Relaxed structures from a DFT study of C at the asymmetric 52.2° grain boundary (3 -4 0)/(2 -11 10) (Σ75) in CsCl-type NiAl

They can include metastable forms and reference structures, such as a clean host or a free molecule. Learned potentials proposed many of the starting structures, and made any amorphous part.

A form of the boundary (Al155C8Ni155), relaxed in r2SCAN:
318
Lattice="8.5913 0 0.001 -2.8638 14.3188 -0.0152 0.0608 -6.0747 30.501" pbc="T T T"
Al 0 0 0
Al 2.85 14.314 0.002
Ni -1.426 12.329 0.223
Ni 1.427 12.302 0.217
Ni 4.292 12.311 0.243
Al -0.014 10.31 0.546
Al 5.743 10.316 0.547
Al 2.86 10.306 0.557
Ni -1.43 8.292 0.875
Ni 1.415 8.297 0.885
Ni 4.311 8.302 0.867
Al -0.01 6.288 1.135
Al 2.865 6.303 1.124
Al 5.739 6.298 1.137
Ni 1.432 4.283 1.402
Ni 4.313 4.299 1.415
Ni 7.144 4.27 1.445
Al -0.004 2.279 1.778
Al 2.881 2.293 1.783
Al 5.713 2.282 1.8
Ni 1.456 0.298 2.038
Ni 7.143 0.278 2.035
Ni 4.287 0.282 2.069
Al -0.004 12.602 2.246
Al 2.844 12.595 2.242
Al 5.741 12.613 2.253
Ni -1.427 10.604 2.529
Ni 1.396 10.58 2.517
Ni 4.325 10.595 2.526
Al -0.017 8.593 2.884
Al 2.863 8.598 2.85
Al 5.754 8.594 2.877
Ni 1.416 6.602 3.131
Ni 4.309 6.606 3.111
Ni -1.422 6.575 3.157
Al -0.003 4.555 3.38
Al 2.883 4.591 3.355
Al 5.723 4.578 3.442
Ni 1.47 2.586 3.793
Ni 7.114 2.563 3.84
Ni 4.293 2.618 3.914
Al 0.02 0.578 4.032
Al 2.883 0.596 4.117
Al 5.685 0.588 4.107
Ni 4.271 12.896 4.22
Ni -1.394 12.903 4.279
Ni 1.39 12.865 4.257
Al 2.851 10.856 4.432
Al -0.038 10.854 4.541
Al 5.763 10.868 4.512
Ni 1.41 8.874 4.91
Ni 4.321 8.874 4.874
Ni -1.402 8.86 4.99
Al 2.852 6.914 5.062
Al 5.742 6.868 5.134
Al -0.007 6.902 5.152
Ni 1.449 4.928 5.275
Ni 4.261 4.927 5.409
Ni 7.221 4.877 5.363
Al 0.003 2.825 5.766
Al 2.813 3.06 5.841
Al 5.748 2.819 5.94
Ni 7.252 0.796 6.029
Al 8.548 -1.215 6.183
Al 5.72 -1.139 6.209
Ni 1.432 0.856 6.163
Al 2.859 -1.254 6.349
Ni 1.496 11.067 6.34
Ni 4.224 11.134 6.321
Ni 4.08 0.894 6.451
Ni -1.479 11.076 6.562
C 2.76 5.372 6.701
Al 5.747 8.979 6.907
Al 2.911 9.058 6.938
Ni 1.479 7.028 7.135
Ni 4.017 6.822 7.154
Al 0.221 4.985 7.254
Al 5.81 5.163 7.277
Al 0.109 9.266 7.267
C 2.507 1.883 7.408
Ni -1.106 7.101 7.363
C 5.721 3.216 7.955
C 5.644 7.307 8.121
Ni 6.162 1.362 8.17
Ni 7.152 -1.077 8.28
Al 2.823 11.292 8.312
Ni 2.411 0.273 8.435
Al -0.029 0.907 8.365
Ni 5.242 10.744 8.352
Ni 0.367 11.788 8.396
Al -1.864 12.56 8.491
Al 4.677 -0.487 8.564
Ni 1.347 2.967 8.642
Al 3.947 2.327 8.782
Al 2.811 5.069 8.773
Al 7.511 3.472 9.039
Ni 5.121 4.37 9.388
Ni 0.517 5.681 9.411
Al 2.061 7.704 9.427
Al 6.781 6.268 9.549
Ni 4.402 6.845 9.602
Ni -0.312 8.239 9.703
Al 5.815 8.881 9.691
Ni 3.449 9.653 9.971
Al 0.993 10.242 10.046
Ni -1.419 10.885 10.168
Al 4.756 11.748 10.339
Ni 5.197 -1.99 10.4
Al 2.82 -1.316 10.436
Ni 0.428 -0.53 10.458
Al 6.648 0.069 10.47
Ni 4.27 0.707 10.671
Al 1.916 1.38 10.665
Ni -0.45 2.001 10.838
Al 5.729 2.649 11.025
Ni 3.354 3.355 10.958
Al 0.997 3.992 11.037
Ni 7.206 4.605 11.234
Ni 2.449 5.991 11.236
Al 4.811 5.351 11.475
Al 0.07 6.669 11.549
Ni 6.266 7.36 11.644
Al 3.884 7.987 11.709
Ni 1.532 8.636 11.76
Al -0.879 9.308 11.892
Ni 5.322 9.991 11.979
Al 2.898 10.682 12.136
Ni 0.472 11.365 12.216
Al 0.953 -2.261 12.285
Ni 7.124 -1.567 12.432
Al 4.753 -0.92 12.521
Ni 2.373 -0.235 12.565
Al 0 0.403 12.67
Ni 6.216 1.053 12.775
Al 3.826 1.751 12.862
Ni 1.464 2.409 12.875
Al -0.921 3.042 13.052
Ni 5.296 3.724 13.233
Al 2.899 4.4 13.206
Ni 0.518 5.026 13.288
Al 6.741 5.721 13.444
Ni 4.354 6.402 13.585
Al 1.974 7.026 13.582
Ni -0.41 7.721 13.707
Al 5.785 8.401 13.827
Ni 3.393 9.039 13.896
Al 1.005 9.719 13.986
Ni -1.394 10.417 14.071
Al 4.8 11.072 14.197
Ni 5.259 -2.58 14.316
Al 2.875 -1.884 14.396
Ni 0.486 -1.231 14.478
Al 6.684 -0.568 14.611
Ni 4.304 0.125 14.706
Al 1.92 0.783 14.75
Ni -0.481 1.433 14.857
Al 5.74 2.107 14.993
Ni 3.365 2.787 15.065
Al 0.987 3.429 15.108
Ni 7.192 4.106 15.248
Al 4.805 4.784 15.387
Ni 2.427 5.425 15.429
Al 0.052 6.106 15.501
Ni 6.273 6.78 15.637
Al 3.872 7.43 15.744
Ni 1.488 8.087 15.789
Al -0.892 8.78 15.883
Ni 5.306 9.444 16.017
Al 2.917 10.096 16.099
Ni 0.533 10.793 16.178
Al 0.992 -2.86 16.298
Ni 7.186 -2.204 16.424
Al 4.787 -1.506 16.509
Ni 2.399 -0.827 16.599
Al 0.007 -0.189 16.668
Ni 6.202 0.492 16.787
Al 3.818 1.187 16.913
Ni 1.438 1.81 16.909
Al -0.949 2.491 17.051
Ni 5.274 3.186 17.206
Al 2.893 3.813 17.288
Ni 0.496 4.489 17.262
Al 6.713 5.171 17.443
Ni 4.328 5.803 17.62
Al 1.965 6.462 17.633
Ni -0.424 7.159 17.72
Al 5.792 7.809 17.825
Ni 3.418 8.447 17.929
Al 1.039 9.133 17.974
Ni -1.332 9.779 18.062
Al 4.839 10.474 18.21
Ni 5.32 -3.153 18.279
Al 2.894 -2.469 18.359
Ni 0.47 -1.779 18.516
Al 6.671 -1.095 18.602
Ni 4.26 -0.424 18.734
Al 1.908 0.225 18.786
Ni -0.474 0.853 18.85
Al 5.722 1.544 18.946
Al 0.981 2.862 19.02
Ni 3.343 2.222 19.258
Ni -1.414 3.608 19.26
Al 4.795 4.22 19.458
Ni 2.438 4.857 19.536
Al 0.063 5.563 19.469
Ni 6.242 6.211 19.656
Al 3.876 6.833 19.83
Ni 1.521 7.505 19.824
Al -0.857 8.144 20.025
Ni 5.364 8.743 20.037
Al 2.971 9.529 20.058
Ni 0.595 10.202 20.094
Al 1.035 -3.535 20.156
Ni 7.211 -2.673 20.326
Al 4.799 -2.03 20.449
Ni 2.343 -1.44 20.524
Al -0.023 -0.668 20.804
Ni 6.104 -0.027 20.792
Ni 1.39 1.368 20.893
Al -0.989 1.945 20.946
Al 3.731 0.509 21.067
Ni 5.275 2.531 21.084
Ni 0.671 3.843 21.106
Al -1.719 4.741 21.455
Al 2.981 3.143 21.722
Al 1.845 5.886 21.712
Ni 4.444 5.246 21.853
Al 1.115 8.7 21.931
Al 7.656 -4.348 22.003
Ni 5.425 -3.576 22.098
Ni 0.55 -2.531 22.142
Al 5.821 7.306 22.129
Ni 3.381 7.94 22.059
Al 2.969 -3.08 22.183
Ni -1.36 9.289 22.214
Ni -0.37 6.851 22.325
C 0.148 0.906 22.373
C 0.07 4.996 22.54
Ni 6.898 1.112 23.132
C 3.285 6.33 23.087
Al 5.683 -1.054 23.227
Al -0.018 3.05 23.218
Al 5.571 3.228 23.241
Ni 1.775 1.39 23.341
Ni 4.313 1.184 23.36
Al 0.044 -0.767 23.587
Al 2.881 -0.846 23.557
C 3.032 2.84 23.793
Ni 7.27 -2.864 23.933
Ni 1.712 7.318 24.044
Al 2.933 9.467 24.146
Ni 1.568 -2.922 24.174
Ni 4.296 -2.855 24.154
Ni 4.359 7.357 24.332
Al -2.756 9.428 24.312
Al 0.072 9.352 24.285
Ni -1.46 7.416 24.466
Al 0.044 5.394 24.554
Al 2.978 5.152 24.654
Al 5.788 5.388 24.729
Ni -1.429 3.336 25.132
Ni 1.531 3.285 25.086
Ni 4.343 3.285 25.22
Al 5.799 1.31 25.343
Al 0.05 1.345 25.361
Al 2.94 1.299 25.433
Ni 7.194 -0.648 25.504
Ni 1.47 -0.662 25.62
Ni 4.382 -0.661 25.584
Al 0.028 -2.655 25.983
Al 5.83 -2.642 25.953
Al 2.941 -2.644 26.063
Ni 4.402 -4.652 26.237
Ni 7.186 -4.69 26.216
Ni 1.521 -4.684 26.275
Al 0.107 7.625 26.387
Al 2.908 7.616 26.378
Al 5.772 7.635 26.463
Ni 1.499 5.594 26.581
Ni -1.323 5.65 26.654
Ni 4.322 5.626 26.701
Al 0.069 3.634 27.053
Al 2.909 3.622 27.139
Al 5.795 3.658 27.115
Ni 7.214 1.637 27.337
Ni 1.483 1.607 27.384
Ni 4.376 1.611 27.363
Al 0.038 -0.382 27.617
Al 2.929 -0.385 27.644
Al 5.809 -0.38 27.61
Ni 1.467 -2.382 27.968
Ni 4.396 -2.367 27.978
Ni 7.219 -2.392 27.965
Al 0.051 -4.401 28.242
Al 5.796 -4.389 28.249
Al 2.948 -4.383 28.253
Ni 1.505 7.931 28.426
Ni -1.351 7.935 28.46
Ni 4.336 7.915 28.457
Al 0.079 5.93 28.695
Al 2.911 5.92 28.712
Al 5.796 5.933 28.716
Ni -1.352 3.942 29.049
Ni 1.479 3.914 29.079
Ni 4.36 3.93 29.092
Al 0.053 1.915 29.357
Al 2.927 1.909 29.371
Al 5.802 1.924 29.359
Ni 1.481 -0.089 29.628
Ni 4.377 -0.084 29.61
Ni 7.222 -0.08 29.619
Al 0.048 -2.104 29.947
Al 2.932 -2.093 29.937
Al 5.806 -2.098 29.949
Ni 1.5 -4.098 30.252
Ni 4.364 -4.089 30.278
Ni 7.218 -4.117 30.271
Al 0.078 8.218 30.477

A form of the boundary (Al155C8Ni155), relaxed in r2SCAN:
318
Lattice="8.5913 0 0.0072 -2.8638 14.3188 -0.0055 -0.2314 -5.8869 30.4832" pbc="T T T"
Al 0 0 0
Al 2.857 14.31 0
Ni -1.424 12.326 0.184
Ni 1.418 12.303 0.19
Ni 4.297 12.298 0.215
Al -0.015 10.304 0.514
Al 2.85 10.303 0.53
Al 5.751 10.31 0.512
Ni -1.429 8.282 0.857
Ni 1.413 8.286 0.872
Ni 4.314 8.304 0.851
Al 2.873 6.304 1.135
Al -0.01 6.288 1.156
Al 5.736 6.298 1.154
Ni 1.437 4.29 1.425
Ni 4.317 4.303 1.448
Ni 7.138 4.28 1.495
Al -0.005 2.292 1.807
Al 2.883 2.297 1.808
Al 5.711 2.291 1.835
Ni 1.445 0.305 2.034
Ni 4.289 0.271 2.043
Ni 7.145 0.274 2.03
Al -0.015 12.601 2.223
Al 2.842 12.586 2.21
Al 5.746 12.607 2.225
Ni -1.424 10.595 2.492
Ni 1.383 10.583 2.494
Ni 4.329 10.585 2.484
Al 2.857 8.605 2.831
Al -0.017 8.588 2.872
Al 5.766 8.591 2.865
Ni 1.443 6.61 3.135
Ni 4.308 6.617 3.137
Ni -1.434 6.565 3.182
Al 0.025 4.567 3.418
Al 2.885 4.588 3.386
Al 5.699 4.587 3.504
Ni 1.466 2.591 3.829
Ni 7.116 2.599 3.875
Al -0.007 0.601 4.038
Ni 4.289 2.606 3.977
Al 2.885 0.591 4.081
Al 5.702 0.594 4.08
Ni 1.391 12.867 4.226
Ni 4.274 12.901 4.172
Ni -1.41 12.936 4.265
Al 2.845 10.861 4.402
Al -0.058 10.872 4.52
Al 5.766 10.87 4.479
Ni 4.32 8.903 4.811
Ni 1.395 8.884 4.915
Ni -1.375 8.852 4.994
Al 0.025 6.887 5.127
Al 2.866 6.964 5.085
Al 5.739 6.877 5.178
Ni 1.519 4.915 5.343
Ni 7.249 4.878 5.384
Ni 4.131 4.942 5.482
Al 0.013 2.823 5.813
Al 2.801 2.909 5.907
Al 5.734 2.844 5.987
Al 8.53 -1.172 6.138
Ni 1.441 0.825 6.102
Ni 7.196 0.837 6.096
Al 5.725 -1.167 6.157
Ni 4.286 0.8 6.182
Ni 1.48 11.061 6.329
Ni 4.229 11.2 6.257
Al -0.008 13.083 6.315
Ni -1.526 11.107 6.537
C 2.786 5.522 6.775
Al 5.766 8.976 6.894
Al 2.916 9.127 6.904
Ni 1.486 7.036 7.137
Al 5.778 5.178 7.249
Ni 4.089 6.984 7.22
Ni -1.187 7.087 7.225
Al 0.16 5.024 7.259
Al 0.052 9.277 7.257
C 1.992 1.992 7.598
C 5.543 3.291 8
Ni 7.133 -0.989 8.249
Ni 2.415 0.255 8.344
Al -0.007 1.06 8.319
Ni 6.121 1.472 8.273
Ni 5.112 10.698 8.348
Al 2.751 11.398 8.284
C 4.335 8.666 8.416
Ni 0.305 11.879 8.37
Al 4.652 -0.399 8.482
Al -1.955 12.577 8.462
Al 3.751 2.429 8.698
Ni 1.108 3.278 8.764
Al 2.685 5.24 8.832
Al 7.335 3.612 9.069
Ni 4.964 4.576 9.369
Ni 0.324 5.774 9.407
Al 6.55 6.427 9.474
Al 1.788 7.754 9.487
Ni -0.545 8.333 9.609
Ni 4.177 7.088 9.692
Ni 3.305 9.596 9.835
Al 5.748 9.019 9.886
Al 0.871 10.324 10.023
Ni -1.506 10.996 10.19
Al 4.659 11.801 10.315
Ni 5.097 -1.906 10.366
Al 2.733 -1.223 10.393
Ni 0.335 -0.445 10.411
Al 6.545 0.139 10.456
Ni 4.147 0.816 10.571
Al 1.786 1.485 10.617
Ni -0.595 2.088 10.804
Ni 3.182 3.472 10.906
Al 5.568 2.771 10.972
Al 0.821 4.116 11.08
Ni 7.025 4.754 11.234
Ni 2.255 6.112 11.329
Al 4.634 5.478 11.477
Al -0.114 6.786 11.538
Ni 6.114 7.449 11.685
Al 3.729 8.116 11.804
Ni 1.367 8.739 11.76
Al -1.003 9.416 11.919
Ni 5.211 10.116 12.046
Al 2.778 10.761 12.104
Ni 0.365 11.457 12.198
Al 0.844 -2.154 12.273
Ni 7.01 -1.483 12.395
Al 4.636 -0.818 12.475
Ni 2.249 -0.132 12.512
Al -0.129 0.499 12.632
Ni 6.09 1.161 12.729
Al 3.697 1.85 12.807
Ni 1.33 2.501 12.866
Al -1.067 3.155 13.022
Ni 5.139 3.821 13.211
Al 2.749 4.5 13.206
Ni 0.371 5.153 13.29
Al 6.581 5.82 13.46
Ni 4.188 6.497 13.625
Al 1.812 7.149 13.614
Ni -0.575 7.825 13.71
Al 5.639 8.5 13.861
Ni 3.255 9.168 13.951
Al 0.871 9.824 13.996
Ni -1.523 10.517 14.087
Al 4.667 11.184 14.203
Ni 5.139 -2.477 14.298
Al 2.754 -1.786 14.36
Ni 0.358 -1.126 14.449
Al 6.557 -0.456 14.574
Ni 4.18 0.223 14.66
Al 1.8 0.881 14.708
Ni -0.595 1.55 14.821
Al 5.616 2.206 14.961
Ni 3.23 2.886 15.036
Al 0.852 3.549 15.092
Ni -1.535 4.213 15.241
Al 4.669 4.877 15.39
Ni 2.291 5.539 15.446
Al -0.095 6.22 15.521
Ni 6.116 6.876 15.661
Al 3.721 7.545 15.774
Ni 1.341 8.202 15.822
Al -1.036 8.882 15.909
Ni 5.164 9.551 16.033
Al 2.767 10.212 16.122
Ni 0.383 10.902 16.184
Al 0.855 -2.758 16.28
Ni 7.044 -2.092 16.395
Al 4.651 -1.399 16.486
Ni 2.266 -0.742 16.531
Al -0.117 -0.075 16.621
Ni 6.097 0.6 16.772
Al 3.709 1.276 16.868
Ni 1.334 1.929 16.857
Al -1.059 2.605 17.022
Ni 5.151 3.272 17.192
Al 2.773 3.925 17.277
Ni 0.383 4.604 17.271
Al 6.589 5.27 17.46
Ni 4.192 5.924 17.616
Al 1.825 6.575 17.675
Ni -0.569 7.265 17.753
Al 5.65 7.926 17.85
Ni 3.272 8.558 17.97
Al 0.885 9.243 18.007
Ni -1.488 9.909 18.087
Al 4.678 10.579 18.209
Ni 5.156 -3.032 18.284
Al 2.744 -2.335 18.378
Ni 0.311 -1.691 18.436
Al 6.524 -0.991 18.563
Ni 4.154 -0.314 18.722
Al 1.792 0.31 18.678
Ni -0.592 0.977 18.797
Al 5.636 1.639 18.944
Al 0.887 2.947 19.005
Ni 3.267 2.313 19.153
Ni -1.503 3.671 19.248
Al 4.7 4.31 19.402
Al -0.046 5.655 19.51
Ni 2.339 4.953 19.577
Ni 6.117 6.337 19.678
Al 3.735 6.94 19.866
Ni 1.375 7.609 19.911
Al -1.024 8.286 20.026
Ni 5.187 8.87 20.071
Al 2.789 9.648 20.089
Ni 0.425 10.331 20.116
Al 0.863 -3.376 20.167
Ni 7.027 -2.571 20.292
Al 4.651 -1.899 20.459
Ni 2.216 -1.171 20.647
Al -0.226 -0.594 20.596
Ni 1.344 1.337 20.79
Ni 6.066 0.092 20.873
Al 3.734 0.671 20.995
Al -1.029 1.998 21.008
Ni 5.198 2.651 21.075
Ni 0.557 3.849 21.113
Al -1.813 4.813 21.413
Al 2.837 3.185 21.65
Ni 4.414 5.147 21.718
Al 1.77 5.996 21.784
Al 7.477 -4.151 22.02
Al 0.869 8.825 22
Ni 5.216 -3.454 22.112
Ni 0.41 -2.273 22.134
C 1.186 -0.24 22.066
Ni 3.106 8.17 22.138
Al 2.771 -2.973 22.198
Ni -0.6 6.953 22.21
Al 5.529 7.366 22.163
Ni -1.611 9.415 22.233
C -0.021 5.134 22.482
C 3.53 6.433 22.884
Al 5.47 -0.851 23.226
Al -0.256 3.247 23.233
Al 5.362 3.401 23.223
Ni 6.709 1.338 23.257
Ni 1.432 1.441 23.262
Ni 4.035 1.389 23.345
Al 2.606 -0.702 23.578
Al -0.245 -0.551 23.588
C 2.736 2.903 23.707
Ni 7.047 -2.682 23.945
Al 5.529 -4.658 24.168
Ni 1.293 -2.774 24.225
Ni 4.041 -2.636 24.153
Ni 1.235 7.626 24.3
Al -3.009 9.598 24.344
Al -0.204 9.592 24.325
Ni -1.674 7.588 24.386
Ni 4.08 7.6 24.38
Al -0.212 5.581 24.495
Al 2.72 5.517 24.575
Al 5.508 5.603 24.669
Ni 1.39 3.484 25
Ni -1.728 3.547 25.098
Ni 4.002 3.51 25.139
Al -0.217 1.548 25.304
Al 2.655 1.462 25.397
Al 5.497 1.538 25.355
Ni 6.896 -0.427 25.488
Ni 4.126 -0.459 25.567
Ni 1.202 -0.477 25.671
Al -0.245 -2.445 26.003
Al 5.579 -2.447 25.962
Al 2.676 -2.436 26.08
Ni 6.932 -4.511 26.217
Ni 1.248 -4.475 26.31
Ni 4.13 -4.441 26.256
Al -0.181 7.831 26.402
Al 2.637 7.834 26.401
Al 5.529 7.824 26.444
Ni 1.233 5.819 26.505
Ni -1.595 5.826 26.607
Ni 4.056 5.835 26.653
Al -0.177 3.838 26.978
Al 2.637 3.837 27.096
Al 5.496 3.858 27.064
Ni 1.213 1.808 27.345
Ni 4.079 1.815 27.347
Ni 6.956 1.86 27.3
Al -0.244 -0.166 27.618
Al 5.539 -0.163 27.61
Al 2.665 -0.18 27.651
Ni 1.193 -2.16 27.998
Ni 4.139 -2.157 27.988
Ni 6.946 -2.17 27.99
Al -0.225 -4.182 28.257
Al 2.679 -4.161 28.272
Al 5.537 -4.176 28.259
Ni 4.077 8.12 28.448
Ni 1.233 8.154 28.439
Ni -1.624 8.151 28.452
Al -0.19 6.135 28.647
Al 2.639 6.128 28.674
Al 5.527 6.133 28.675
Ni -1.617 4.145 28.987
Ni 1.204 4.122 29.034
Ni 4.084 4.136 29.057
Al -0.214 2.127 29.328
Al 2.648 2.121 29.347
Al 5.532 2.138 29.326
Ni 1.207 0.121 29.632
Ni 4.109 0.14 29.61
Ni 6.951 0.144 29.625
Al -0.23 -1.885 29.97
Al 2.672 -1.877 29.952
Al 5.536 -1.878 29.968
Ni 1.225 -3.873 30.267
Ni 4.103 -3.878 30.292
Ni 6.946 -3.901 30.298
Al 2.665 -5.884 30.482
